Relaxed surfaces of Ni5Sb4O15 (P-3)

Miller indices refer to the conventional cell with roughly a = 5.1 Å, c = 22.4 Å. A slab's termination, or an adsorbate's site, needn't be the most stable one. Unless it was free, the lattice is the bulk crystal's, which may come from another functional.

A (0001) slab (10 Ni, 30 O and 8 Sb atoms), relaxed in HSE06+D4 with the first 39 atoms held:
48
Lattice="5.1132 0 0 -2.5566 4.4282 0 0 0 36.2339" pbc="T T F"
Ni 2.557 1.476 6.366
O 0.741 1.472 6.799
O -1.652 3.05 6.799
O 0.911 4.334 6.799
Sb 0 0 7.829
Ni 0 2.952 7.903
O 1.651 0.037 9.021
O 4.255 1.411 9.021
O 1.763 2.98 9.021
Sb 2.557 1.476 10.007
O 3.279 0.026 11.26
O 0.939 1.576 11.26
O 3.452 2.827 11.26
Ni 0 0 11.995
Sb 0 2.952 12.304
O -0.7 1.393 13.439
O 1.7 3.125 13.439
O -1 4.338 13.439
Ni 2.557 1.476 14.351
Sb 0 0 14.828
O 3.371 0.128 15.693
O 0.982 1.445 15.693
O 3.317 2.855 15.693
Ni 0 2.952 16.665
Ni 2.557 1.476 17.073
O -0.76 1.573 18.046
O 1.574 2.983 18.046
O -0.814 4.3 18.046
Sb 0 0 18.91
Ni 0 2.952 19.388
O 3.557 0.09 20.299
O 0.856 1.303 20.299
O 3.257 3.035 20.299
Sb 2.557 1.476 21.435
Ni 0 0 21.744
O -0.895 1.601 22.478
O 1.617 2.852 22.478
O -0.722 4.403 22.478
Sb 0 2.952 23.732
O 0.774 1.445 24.678
O -1.692 3.035 24.678
O 0.918 4.376 24.678
Ni 2.557 1.476 25.788
Sb 0 0 25.877
O 1.635 0.09 26.884
O 4.217 1.371 26.884
O 1.817 2.967 26.884
Ni 0 2.952 27.326
